Relaxed structures from a DFT study of interstitial H at the intrinsic stacking fault on (111) in Ir (Fm-3m)

They can include metastable forms and reference structures, such as a clean host or a free molecule. Learned potentials proposed many of the starting structures, and made any amorphous part.

A guest at one site (HIr132), relaxed in r2SCAN:
133
Lattice="8.1569 -4.7094 0 0 9.4187 0 0 0 24.4309" pbc="T T T"
Ir 5.438 -3.139 2.213
Ir 1.36 -0.785 2.213
Ir 4.079 -0.785 2.213
Ir 6.797 -0.785 2.213
Ir 0 1.569 2.213
Ir 2.72 1.57 2.213
Ir 5.439 1.57 2.213
Ir 1.36 3.924 2.213
Ir 4.079 3.925 2.213
Ir 6.798 3.925 2.213
Ir 0 6.279 2.213
Ir 2.719 6.279 2.213
Ir 6.798 -3.924 4.431
Ir 2.719 -1.569 4.431
Ir 5.438 -1.57 4.43
Ir 1.36 0.785 4.431
Ir 4.079 0.785 4.43
Ir 6.798 0.785 4.43
Ir 0 3.139 4.431
Ir 2.72 3.14 4.43
Ir 5.439 3.14 4.431
Ir 1.36 5.494 4.43
Ir 4.078 5.494 4.43
Ir 0 7.849 4.431
Ir 4.078 -2.354 6.652
Ir 6.798 -2.354 6.653
Ir 0 0 6.653
Ir 2.72 0 6.653
Ir 5.438 0 6.652
Ir 1.36 2.355 6.653
Ir 4.08 2.355 6.652
Ir 6.797 2.354 6.653
Ir 0 4.709 6.652
Ir 2.719 4.709 6.652
Ir 5.438 4.709 6.653
Ir 1.36 7.064 6.653
Ir 5.435 -3.138 8.859
Ir 1.362 -0.786 8.864
Ir 4.079 -0.785 8.867
Ir 6.797 -0.785 8.867
Ir 0 1.572 8.864
Ir 2.723 1.572 8.859
Ir 5.438 1.569 8.867
Ir 1.36 3.925 8.867
Ir 4.078 3.925 8.867
Ir 6.796 3.923 8.864
Ir 0 6.275 8.859
Ir 2.719 6.279 8.867
Ir 6.766 -3.906 11.058
Ir 2.728 -1.575 11.083
Ir 5.439 -1.567 11.084
Ir 1.392 0.803 11.058
Ir 4.08 0.783 11.084
Ir 6.795 0.785 11.084
Ir 0 3.15 11.083
Ir 2.718 3.142 11.084
Ir 5.429 3.134 11.083
Ir 1.362 5.494 11.084
Ir 4.077 5.492 11.084
Ir 0 7.812 11.058
H 0 0 12.206
Ir 5.43 -3.135 13.338
Ir 4.08 -0.783 13.337
Ir 6.795 -0.785 13.337
Ir 2.728 1.575 13.338
Ir 5.439 1.567 13.337
Ir 1.362 3.925 13.337
Ir 4.077 3.927 13.337
Ir 0 6.269 13.338
Ir 2.718 6.277 13.337
Ir 1.391 -0.803 13.364
Ir 0 1.606 13.364
Ir 6.766 3.906 13.364
Ir 6.796 -3.923 15.558
Ir 2.723 -1.572 15.562
Ir 5.438 -1.569 15.554
Ir 1.362 0.786 15.558
Ir 4.079 0.784 15.554
Ir 6.797 0.785 15.554
Ir 0 3.143 15.562
Ir 2.719 3.14 15.554
Ir 5.435 3.138 15.562
Ir 1.36 5.494 15.554
Ir 4.078 5.494 15.554
Ir 0 7.847 15.558
Ir 4.079 -2.355 17.769
Ir 6.797 -2.354 17.768
Ir 0 0 17.768
Ir 2.72 0 17.768
Ir 5.438 0 17.769
Ir 1.36 2.355 17.768
Ir 4.078 2.354 17.769
Ir 6.798 2.354 17.768
Ir 0 4.71 17.769
Ir 2.719 4.709 17.769
Ir 5.437 4.71 17.768
Ir 1.36 7.063 17.768
Ir 5.439 -3.14 19.99
Ir 1.36 -0.785 19.99
Ir 4.079 -0.785 19.991
Ir 6.798 -0.785 19.991
Ir 0 1.57 19.99
Ir 2.719 1.569 19.99
Ir 5.438 1.57 19.991
Ir 1.36 3.925 19.991
Ir 4.078 3.924 19.991
Ir 6.798 3.924 19.99
Ir 0 6.28 19.99
Ir 2.72 6.279 19.991
Ir 6.798 -3.925 22.208
Ir 2.719 -1.57 22.208
Ir 5.439 -1.57 22.208
Ir 1.36 0.785 22.208
Ir 4.079 0.785 22.208
Ir 6.797 0.785 22.208
Ir 0 3.14 22.208
Ir 2.719 3.14 22.208
Ir 5.438 3.139 22.208
Ir 1.36 5.494 22.208
Ir 4.079 5.494 22.208
Ir 0 7.849 22.208
Ir 4.079 -2.355 24.426
Ir 6.798 -2.355 24.426
Ir 0 0 24.426
Ir 2.719 0 24.426
Ir 5.438 0 24.426
Ir 1.36 2.355 24.426
Ir 4.079 2.355 24.426
Ir 6.798 2.355 24.426
Ir 0 4.709 24.426
Ir 2.719 4.709 24.426
Ir 5.438 4.709 24.426
Ir 1.36 7.064 24.426

A guest at one site (HIr132), relaxed in r2SCAN:
133
Lattice="8.1569 -4.7094 0 0 9.4187 0 0 0 24.4309" pbc="T T T"
Ir 5.438 -3.14 2.213
Ir 1.36 -0.785 2.213
Ir 4.079 -0.785 2.213
Ir 6.798 -0.785 2.213
Ir 0 1.57 2.213
Ir 2.719 1.57 2.213
Ir 5.438 1.57 2.213
Ir 1.36 3.925 2.213
Ir 4.079 3.925 2.213
Ir 6.797 3.924 2.213
Ir 0 6.279 2.213
Ir 2.719 6.279 2.213
Ir 6.798 -3.924 4.431
Ir 2.719 -1.57 4.431
Ir 5.438 -1.57 4.431
Ir 1.36 0.785 4.431
Ir 4.079 0.785 4.431
Ir 6.798 0.785 4.431
Ir 0 3.139 4.431
Ir 2.719 3.14 4.431
Ir 5.439 3.14 4.431
Ir 1.36 5.494 4.431
Ir 4.079 5.494 4.431
Ir 0 7.849 4.431
Ir 4.079 -2.355 6.653
Ir 6.798 -2.354 6.653
Ir 0 0 6.653
Ir 2.72 0 6.653
Ir 5.438 0 6.652
Ir 1.36 2.355 6.653
Ir 4.079 2.355 6.653
Ir 6.797 2.355 6.653
Ir 0 4.709 6.653
Ir 2.719 4.709 6.652
Ir 5.438 4.709 6.653
Ir 1.36 7.064 6.653
Ir 5.438 -3.14 8.867
Ir 1.36 -0.785 8.866
Ir 4.08 -0.785 8.866
Ir 6.797 -0.784 8.866
Ir 0 1.57 8.866
Ir 2.719 1.57 8.867
Ir 5.438 1.569 8.866
Ir 1.361 3.926 8.866
Ir 4.077 3.925 8.866
Ir 6.798 3.925 8.866
Ir 0 6.279 8.867
Ir 2.72 6.278 8.866
Ir 6.797 -3.924 11.076
Ir 2.724 -1.572 11.072
Ir 5.439 -1.569 11.081
Ir 1.361 0.786 11.076
Ir 4.079 0.784 11.081
Ir 6.797 0.785 11.081
Ir 0 3.145 11.072
Ir 2.719 3.14 11.081
Ir 5.434 3.137 11.072
Ir 1.361 5.494 11.081
Ir 4.078 5.494 11.081
Ir 0 7.848 11.076
Ir 5.43 -3.135 13.329
Ir 1.395 -0.805 13.303
Ir 4.08 -0.783 13.331
Ir 6.796 -0.784 13.331
Ir 0 1.61 13.303
Ir 2.728 1.575 13.329
Ir 5.439 1.568 13.331
Ir 1.362 3.925 13.331
Ir 4.077 3.926 13.331
Ir 6.763 3.904 13.303
Ir 0 6.27 13.329
Ir 2.719 6.277 13.331
H 0 0 14.395
Ir 5.439 -1.566 15.549
Ir 4.081 0.782 15.549
Ir 6.794 0.784 15.549
Ir 2.719 3.143 15.549
Ir 1.363 5.493 15.549
Ir 4.076 5.492 15.549
Ir 6.768 -3.907 15.575
Ir 2.728 -1.575 15.553
Ir 1.389 0.802 15.575
Ir 5.429 3.134 15.553
Ir 0 3.15 15.553
Ir 0 7.815 15.575
Ir 4.079 -2.355 17.768
Ir 6.798 -2.353 17.767
Ir 0 0 17.777
Ir 2.72 -0.002 17.767
Ir 5.438 0 17.767
Ir 1.359 2.357 17.767
Ir 4.079 2.355 17.768
Ir 6.796 2.355 17.767
Ir 0 4.71 17.768
Ir 2.719 4.709 17.767
Ir 5.437 4.708 17.767
Ir 1.362 7.064 17.767
Ir 5.437 -3.139 19.991
Ir 1.361 -0.786 19.99
Ir 4.079 -0.784 19.988
Ir 6.797 -0.785 19.988
Ir 0 1.571 19.99
Ir 2.72 1.57 19.991
Ir 5.439 1.569 19.988
Ir 1.361 3.924 19.988
Ir 4.079 3.925 19.988
Ir 6.796 3.924 19.99
Ir 0 6.278 19.991
Ir 2.719 6.279 19.988
Ir 6.798 -3.924 22.207
Ir 2.72 -1.57 22.207
Ir 5.439 -1.57 22.208
Ir 1.36 0.785 22.207
Ir 4.078 0.784 22.208
Ir 6.797 0.786 22.208
Ir 0 3.14 22.207
Ir 2.718 3.139 22.208
Ir 5.438 3.139 22.207
Ir 1.36 5.495 22.208
Ir 4.079 5.494 22.208
Ir 0 7.849 22.207
Ir 4.079 -2.355 24.426
Ir 6.798 -2.355 24.426
Ir 0 0 24.426
Ir 2.719 0 24.426
Ir 5.438 0 24.425
Ir 1.36 2.355 24.426
Ir 4.079 2.355 24.426
Ir 6.798 2.355 24.426
Ir 0 4.709 24.426
Ir 2.719 4.709 24.425
Ir 5.438 4.709 24.426
Ir 1.36 7.064 24.426

A guest at one site (HIr132), relaxed in r2SCAN:
133
Lattice="8.1569 -4.7094 0 0 9.4187 0 0 0 24.4309" pbc="T T T"
Ir 2.719 0.001 -0.001
Ir 1.36 2.354 -0.001
Ir 4.078 2.354 -0.001
Ir 5.438 -3.14 2.215
Ir 1.36 -0.785 2.215
Ir 4.079 -0.785 2.215
Ir 6.798 -0.785 2.215
Ir 0 1.57 2.215
Ir 2.719 1.57 2.216
Ir 5.438 1.57 2.215
Ir 1.36 3.925 2.215
Ir 4.079 3.925 2.215
Ir 6.798 3.924 2.215
Ir 0 6.279 2.215
Ir 2.719 6.279 2.215
Ir 6.798 -3.924 4.432
Ir 2.719 -1.57 4.433
Ir 5.438 -1.57 4.432
Ir 1.36 0.785 4.433
Ir 4.079 0.785 4.433
Ir 6.797 0.785 4.432
Ir 0 3.139 4.433
Ir 2.719 3.14 4.433
Ir 5.438 3.139 4.433
Ir 1.36 5.494 4.432
Ir 4.079 5.494 4.432
Ir 0.001 7.849 4.432
Ir 6.796 -2.354 6.653
Ir -0.001 -0.001 6.654
Ir 2.719 -0.001 6.654
Ir 5.439 -0.001 6.654
Ir 1.359 2.355 6.654
Ir 4.08 2.355 6.654
Ir 6.799 2.355 6.653
Ir -0.001 4.71 6.653
Ir 2.719 4.71 6.654
Ir 5.439 4.71 6.653
Ir 1.359 7.063 6.653
Ir 4.079 7.063 6.653
Ir 5.438 -3.14 8.867
Ir 8.156 -3.14 8.865
Ir 4.079 -0.786 8.865
Ir 6.799 -0.786 8.87
Ir 2.719 1.57 8.861
Ir 5.44 1.57 8.865
Ir 1.359 3.926 8.865
Ir 4.08 3.926 8.865
Ir 6.796 3.924 8.87
Ir 0 6.279 8.867
Ir 2.719 6.28 8.87
Ir 1.359 8.632 8.865
Ir 6.796 -3.923 11.083
Ir 2.719 -1.57 11.084
Ir 5.438 -1.573 11.083
Ir 1.346 0.777 11.061
Ir 4.092 0.777 11.061
Ir 6.8 0.787 11.083
Ir 0 3.139 11.084
Ir 5.438 3.139 11.084
Ir 2.719 3.155 11.061
Ir 1.357 5.495 11.083
Ir 4.081 5.495 11.083
Ir 0.001 7.846 11.083
Ir 2.719 1.57 13.205
Ir 5.438 -3.14 13.331
Ir 8.154 -3.139 13.328
Ir 4.08 -0.788 13.328
Ir 6.799 -0.786 13.334
Ir 5.441 1.57 13.328
Ir 1.358 3.927 13.328
Ir 4.081 3.927 13.328
Ir 6.796 3.924 13.334
Ir 0 6.279 13.331
Ir 2.719 6.281 13.334
Ir 1.358 8.631 13.328
H 2.719 1.57 14.963
Ir -0.001 3.14 15.549
Ir 5.439 3.14 15.549
Ir 2.719 7.848 15.549
Ir 5.443 -1.582 15.551
Ir 1.278 0.738 15.585
Ir 4.16 0.738 15.585
Ir 6.811 0.787 15.551
Ir 8.153 3.127 15.551
Ir 2.719 3.234 15.585
Ir 1.351 5.504 15.551
Ir 4.087 5.504 15.551
Ir 6.784 5.496 15.551
Ir 4.078 -2.353 17.77
Ir 6.799 -2.355 17.77
Ir 2.719 -0.001 17.775
Ir 5.446 -0.005 17.782
Ir 1.359 2.355 17.775
Ir 4.079 2.355 17.775
Ir 6.796 2.354 17.77
Ir 0.001 4.708 17.77
Ir 2.719 4.718 17.782
Ir 5.437 4.708 17.77
Ir 8.149 4.705 17.782
Ir 1.36 7.065 17.77
Ir 5.438 -3.14 19.992
Ir 8.155 -3.139 19.994
Ir 4.079 -0.787 19.994
Ir 6.798 -0.785 19.993
Ir 2.719 1.57 19.993
Ir 5.44 1.57 19.994
Ir 1.358 3.926 19.994
Ir 4.08 3.926 19.994
Ir 6.797 3.924 19.993
Ir 0 6.279 19.992
Ir 2.719 6.28 19.993
Ir 1.359 8.632 19.994
Ir 6.797 -3.925 22.211
Ir 2.719 -1.568 22.212
Ir 5.438 -1.57 22.211
Ir 1.36 0.785 22.211
Ir 4.079 0.785 22.211
Ir 6.798 0.785 22.211
Ir 0.002 3.138 22.212
Ir 2.719 3.14 22.211
Ir 5.436 3.138 22.212
Ir 1.36 5.494 22.211
Ir 4.079 5.494 22.211
Ir 0 7.849 22.211
Ir 4.079 -2.355 24.428
Ir 6.798 -2.355 24.428
Ir 0 0 24.428
Ir 5.438 0 24.428
Ir 6.797 2.355 24.428
Ir 0 4.709 24.428
Ir 2.719 4.709 24.428
Ir 5.438 4.709 24.428
Ir 1.36 7.064 24.428

A guest at one site (HIr132), relaxed in r2SCAN:
133
Lattice="8.1569 -4.7094 0 0 9.4187 0 0 0 24.4309" pbc="T T T"
Ir 5.438 -3.139 2.214
Ir 1.36 -0.785 2.214
Ir 4.079 -0.785 2.214
Ir 6.798 -0.785 2.214
Ir 0 1.57 2.214
Ir 2.719 1.57 2.214
Ir 5.438 1.57 2.214
Ir 1.36 3.925 2.214
Ir 4.079 3.925 2.214
Ir 6.798 3.924 2.214
Ir 0 6.279 2.214
Ir 2.719 6.28 2.214
Ir 6.798 -3.924 4.432
Ir 2.719 -1.569 4.433
Ir 5.438 -1.57 4.432
Ir 1.36 0.785 4.432
Ir 4.079 0.785 4.432
Ir 6.798 0.785 4.432
Ir 0.001 3.14 4.433
Ir 2.719 3.14 4.432
Ir 5.438 3.14 4.433
Ir 1.36 5.494 4.432
Ir 4.079 5.494 4.432
Ir 0 7.849 4.432
Ir 4.079 -2.355 6.655
Ir 6.798 -2.355 6.655
Ir 0 0 6.655
Ir 2.719 0 6.655
Ir 5.439 0 6.655
Ir 1.36 2.355 6.655
Ir 4.079 2.355 6.655
Ir 6.798 2.355 6.655
Ir 0 4.71 6.655
Ir 2.719 4.71 6.655
Ir 5.438 4.71 6.655
Ir 1.36 7.064 6.655
Ir 5.438 -3.139 8.868
Ir 1.36 -0.785 8.868
Ir 4.079 -0.785 8.868
Ir 6.797 -0.785 8.869
Ir 0 1.57 8.868
Ir 2.719 1.57 8.868
Ir 5.438 1.57 8.868
Ir 1.36 3.925 8.868
Ir 4.079 3.925 8.868
Ir 6.798 3.925 8.869
Ir 0 6.279 8.868
Ir 2.719 6.279 8.869
Ir 6.798 -3.924 11.081
Ir 2.719 -1.57 11.08
Ir 5.438 -1.57 11.081
Ir 1.359 0.785 11.079
Ir 4.079 0.785 11.079
Ir 6.798 0.785 11.081
Ir 0 3.14 11.08
Ir 2.719 3.14 11.079
Ir 5.439 3.14 11.08
Ir 1.359 5.494 11.081
Ir 4.079 5.494 11.081
Ir 0.001 7.849 11.081
Ir 5.438 -3.139 13.326
Ir 8.155 -3.138 13.324
Ir 4.079 -0.787 13.324
Ir 6.798 -0.785 13.326
Ir 2.719 1.57 13.314
Ir 5.44 1.571 13.324
Ir 1.358 3.925 13.324
Ir 4.081 3.925 13.324
Ir 6.798 3.924 13.326
Ir 0 6.279 13.326
Ir 2.719 6.279 13.326
Ir 1.36 8.632 13.324
Ir 6.795 -3.922 15.544
Ir 5.437 -1.573 15.544
Ir 8.149 -1.565 15.538
Ir 1.33 0.768 15.517
Ir 4.109 0.768 15.517
Ir 6.8 0.788 15.544
Ir 5.447 3.145 15.538
Ir 2.719 3.175 15.517
Ir 1.356 5.495 15.544
Ir 4.082 5.495 15.544
Ir 0.002 7.845 15.544
Ir 2.719 7.839 15.538
H 2.719 1.57 16.725
Ir 4.083 -2.356 17.76
Ir 6.795 -2.357 17.76
Ir 2.719 -0.04 17.785
Ir 5.447 -0.005 17.764
Ir 1.325 2.375 17.785
Ir 4.114 2.375 17.785
Ir 6.801 2.352 17.76
Ir 0.001 4.713 17.76
Ir 2.719 4.719 17.764
Ir 5.437 4.713 17.76
Ir 8.149 4.704 17.764
Ir 1.356 7.063 17.76
Ir 5.438 -3.139 19.989
Ir 8.156 -3.141 19.99
Ir 4.081 -0.786 19.99
Ir 6.797 -0.784 19.989
Ir 2.719 1.57 20
Ir 5.44 1.569 19.99
Ir 1.36 3.927 19.99
Ir 4.079 3.927 19.99
Ir 6.799 3.925 19.989
Ir 0 6.279 19.989
Ir 2.719 6.278 19.989
Ir 1.358 8.633 19.99
Ir 6.797 -3.924 22.207
Ir 2.719 -1.571 22.208
Ir 5.438 -1.571 22.207
Ir 1.359 0.784 22.208
Ir 4.08 0.784 22.208
Ir 6.798 0.785 22.207
Ir 0 3.14 22.208
Ir 2.719 3.141 22.208
Ir 5.439 3.14 22.208
Ir 1.359 5.495 22.207
Ir 4.08 5.495 22.207
Ir 0.001 7.848 22.207
Ir 4.079 -2.354 24.427
Ir 6.798 -2.355 24.427
Ir 0 0 24.426
Ir 2.719 0 24.426
Ir 5.439 0 24.426
Ir 1.36 2.355 24.426
Ir 4.079 2.355 24.426
Ir 6.797 2.354 24.427
Ir 0.001 4.709 24.427
Ir 2.719 4.71 24.426
Ir 5.438 4.709 24.427
Ir 1.36 7.065 24.427

A guest at one site (HIr132), relaxed in r2SCAN:
133
Lattice="8.1569 -4.7094 0 0 9.4187 0 0 0 24.4309" pbc="T T T"
H 1.359 0.785 1.11
Ir 8.125 -3.121 2.245
Ir 4.086 -0.79 2.223
Ir 6.798 -0.781 2.219
Ir 2.75 1.588 2.245
Ir 5.44 1.567 2.219
Ir 8.153 1.569 2.219
Ir 1.359 3.934 2.223
Ir 4.077 3.928 2.219
Ir 6.789 3.92 2.223
Ir 2.722 6.278 2.219
Ir 5.435 6.277 2.219
Ir 1.359 8.597 2.245
Ir 2.721 -1.571 4.444
Ir 5.437 -1.57 4.443
Ir 4.08 0.784 4.444
Ir 6.797 0.785 4.442
Ir 0 3.142 4.444
Ir 2.718 3.142 4.444
Ir 5.438 3.14 4.443
Ir 8.155 3.139 4.444
Ir 1.359 5.494 4.443
Ir 4.078 5.494 4.442
Ir 6.796 5.493 4.444
Ir 1.359 0.785 4.453
Ir 4.078 -2.355 6.665
Ir 6.796 -2.354 6.667
Ir 2.72 -0.001 6.667
Ir 5.438 0 6.665
Ir 8.156 0 6.665
Ir 1.359 2.356 6.667
Ir 4.079 2.355 6.667
Ir 6.797 2.354 6.665
Ir 2.719 4.71 6.665
Ir 5.437 4.71 6.665
Ir 8.155 4.709 6.667
Ir 1.359 7.063 6.667
Ir 5.438 -3.14 8.88
Ir 1.359 -0.785 8.88
Ir 4.078 -0.785 8.879
Ir 6.798 -0.785 8.88
Ir 0 1.57 8.88
Ir 2.719 1.57 8.88
Ir 5.437 1.569 8.88
Ir 1.359 3.925 8.879
Ir 4.078 3.924 8.88
Ir 6.797 3.924 8.879
Ir 0 6.28 8.88
Ir 2.719 6.28 8.88
Ir 6.797 -3.925 11.092
Ir 2.719 -1.57 11.092
Ir 5.438 -1.57 11.092
Ir 1.359 0.785 11.092
Ir 4.078 0.785 11.092
Ir 6.797 0.785 11.091
Ir 0 3.14 11.092
Ir 2.718 3.14 11.092
Ir 5.437 3.139 11.092
Ir 1.359 5.495 11.092
Ir 4.078 5.494 11.091
Ir 0 7.849 11.092
Ir 5.438 -3.14 13.336
Ir 1.359 -0.785 13.336
Ir 4.078 -0.785 13.336
Ir 6.797 -0.785 13.336
Ir 0 1.57 13.336
Ir 2.719 1.57 13.336
Ir 5.438 1.57 13.336
Ir 1.359 3.924 13.336
Ir 4.078 3.925 13.336
Ir 6.797 3.925 13.336
Ir 0 6.279 13.336
Ir 2.719 6.279 13.336
Ir 6.797 -3.924 15.547
Ir 2.718 -1.57 15.547
Ir 5.437 -1.57 15.547
Ir 1.359 0.785 15.548
Ir 4.078 0.785 15.547
Ir 6.797 0.785 15.548
Ir 0 3.139 15.547
Ir 2.719 3.139 15.547
Ir 5.438 3.14 15.547
Ir 1.359 5.494 15.547
Ir 4.078 5.494 15.548
Ir 0 7.849 15.547
Ir 4.078 -2.354 17.761
Ir 6.797 -2.355 17.762
Ir 0 0 17.762
Ir 2.719 0 17.762
Ir 5.437 0 17.761
Ir 1.359 2.354 17.762
Ir 4.078 2.355 17.762
Ir 6.798 2.355 17.761
Ir 0 4.709 17.761
Ir 2.719 4.709 17.761
Ir 5.438 4.71 17.761
Ir 1.359 7.064 17.762
Ir 5.437 -3.14 19.985
Ir 8.155 -3.139 19.983
Ir 4.079 -0.785 19.983
Ir 6.797 -0.784 19.985
Ir 2.72 1.57 19.983
Ir 5.438 1.569 19.985
Ir 1.359 3.925 19.983
Ir 4.078 3.925 19.985
Ir 6.796 3.924 19.983
Ir -0.001 6.279 19.985
Ir 2.719 6.279 19.985
Ir 1.359 8.632 19.983
Ir 6.796 -3.923 22.202
Ir 5.438 -1.57 22.203
Ir 8.155 -1.569 22.202
Ir 1.359 0.785 22.192
Ir 4.08 0.786 22.202
Ir 6.797 0.785 22.203
Ir 2.721 3.14 22.202
Ir 5.438 3.139 22.203
Ir 1.359 5.494 22.203
Ir 4.078 5.494 22.203
Ir 0 7.847 22.202
Ir 2.718 7.847 22.202
Ir 6.789 -2.35 24.423
Ir 2.75 -0.018 24.401
Ir 5.44 0.003 24.427
Ir 8.153 0.001 24.427
Ir 1.359 2.391 24.401
Ir 4.086 2.359 24.423
Ir 6.798 2.351 24.427
Ir 2.722 4.71 24.427
Ir 5.435 4.712 24.427
Ir 8.125 4.691 24.401
Ir 1.359 7.055 24.423
Ir 4.077 7.06 24.427

A guest at one site (HIr132), relaxed in r2SCAN:
133
Lattice="8.1569 -4.7094 0 0 9.4187 0 0 0 24.4309" pbc="T T T"
Ir 4.078 -2.353 -0.001
Ir 6.799 -2.355 -0.001
Ir 2.719 -0.001 0.003
Ir 5.445 -0.004 0.01
Ir 1.359 2.355 0.003
Ir 4.08 2.355 0.003
Ir 6.796 2.354 -0.001
Ir 0.001 4.709 -0.001
Ir 2.719 4.718 0.01
Ir 5.437 4.709 -0.001
Ir 8.15 4.706 0.01
Ir 1.36 7.066 -0.001
Ir 5.438 -3.139 2.218
Ir 8.156 -3.139 2.219
Ir 4.079 -0.786 2.219
Ir 6.799 -0.786 2.219
Ir 2.719 1.57 2.217
Ir 5.44 1.57 2.219
Ir 1.359 3.926 2.219
Ir 4.079 3.926 2.219
Ir 6.796 3.924 2.219
Ir 0 6.279 2.218
Ir 2.719 6.281 2.219
Ir 1.359 8.633 2.219
Ir 6.798 -3.924 4.436
Ir 2.719 -1.567 4.437
Ir 5.438 -1.57 4.436
Ir 1.36 0.785 4.436
Ir 4.079 0.785 4.436
Ir 6.798 0.785 4.436
Ir 0.002 3.139 4.437
Ir 2.719 3.14 4.436
Ir 5.436 3.139 4.437
Ir 1.36 5.494 4.436
Ir 4.079 5.494 4.436
Ir 0 7.849 4.436
Ir 4.079 -2.354 6.658
Ir 6.798 -2.355 6.658
Ir 0 0 6.658
Ir 2.719 0.001 6.659
Ir 5.438 0 6.658
Ir 1.36 2.355 6.659
Ir 4.078 2.355 6.659
Ir 6.797 2.355 6.658
Ir 0.001 4.709 6.658
Ir 2.719 4.71 6.658
Ir 5.438 4.709 6.658
Ir 1.36 7.065 6.658
Ir 5.438 -3.139 8.871
Ir 1.36 -0.785 8.872
Ir 4.079 -0.785 8.872
Ir 6.798 -0.785 8.872
Ir 0 1.57 8.872
Ir 2.719 1.57 8.872
Ir 5.438 1.57 8.872
Ir 1.36 3.925 8.872
Ir 4.079 3.925 8.872
Ir 6.798 3.925 8.872
Ir 0 6.279 8.871
Ir 2.719 6.279 8.872
Ir 6.798 -3.923 11.083
Ir 2.719 -1.569 11.083
Ir 5.437 -1.57 11.083
Ir 1.359 0.785 11.083
Ir 4.079 0.785 11.083
Ir 6.798 0.786 11.083
Ir 0 3.14 11.083
Ir 2.719 3.14 11.083
Ir 5.438 3.14 11.083
Ir 1.359 5.494 11.083
Ir 4.08 5.494 11.083
Ir 0.001 7.849 11.083
Ir 5.438 -3.139 13.327
Ir 1.36 -0.786 13.327
Ir 4.078 -0.786 13.327
Ir 6.796 -0.784 13.324
Ir 0 1.571 13.327
Ir 2.719 1.57 13.326
Ir 5.439 1.571 13.327
Ir 1.359 3.925 13.327
Ir 4.08 3.925 13.327
Ir 6.8 3.926 13.324
Ir 0 6.279 13.327
Ir 2.719 6.277 13.324
Ir 6.797 -3.925 15.539
Ir 2.719 -1.571 15.537
Ir 5.439 -1.57 15.539
Ir 1.359 0.784 15.535
Ir 4.08 0.784 15.535
Ir 6.798 0.784 15.539
Ir -0.001 3.14 15.537
Ir 2.719 3.141 15.535
Ir 5.439 3.14 15.537
Ir 1.36 5.495 15.539
Ir 4.078 5.495 15.539
Ir 0 7.849 15.539
Ir 2.719 -0.01 17.741
Ir 1.351 2.36 17.741
Ir 4.088 2.36 17.741
Ir 4.08 -2.355 17.754
Ir 6.796 -2.356 17.754
Ir 5.44 -0.001 17.754
Ir 6.799 2.354 17.754
Ir 0 4.711 17.754
Ir 2.719 4.711 17.754
Ir 5.438 4.711 17.754
Ir 8.156 4.709 17.754
Ir 1.358 7.063 17.754
Ir 2.719 1.57 19.875
Ir 5.438 -3.139 19.979
Ir 8.151 -3.139 19.977
Ir 4.081 -0.79 19.977
Ir 6.799 -0.785 19.98
Ir 5.444 1.571 19.977
Ir 1.356 3.929 19.977
Ir 4.082 3.929 19.977
Ir 6.796 3.924 19.98
Ir 0 6.279 19.979
Ir 2.719 6.281 19.98
Ir 1.358 8.629 19.977
H 2.719 1.57 21.641
Ir 5.442 -1.582 22.204
Ir 8.154 -1.568 22.204
Ir 1.277 0.737 22.238
Ir 4.162 0.737 22.238
Ir 6.811 0.788 22.204
Ir 5.441 3.141 22.204
Ir 8.153 3.127 22.204
Ir 2.719 3.236 22.238
Ir 1.351 5.504 22.204
Ir 4.088 5.504 22.204
Ir 6.785 5.498 22.204
Ir 2.719 7.846 22.204
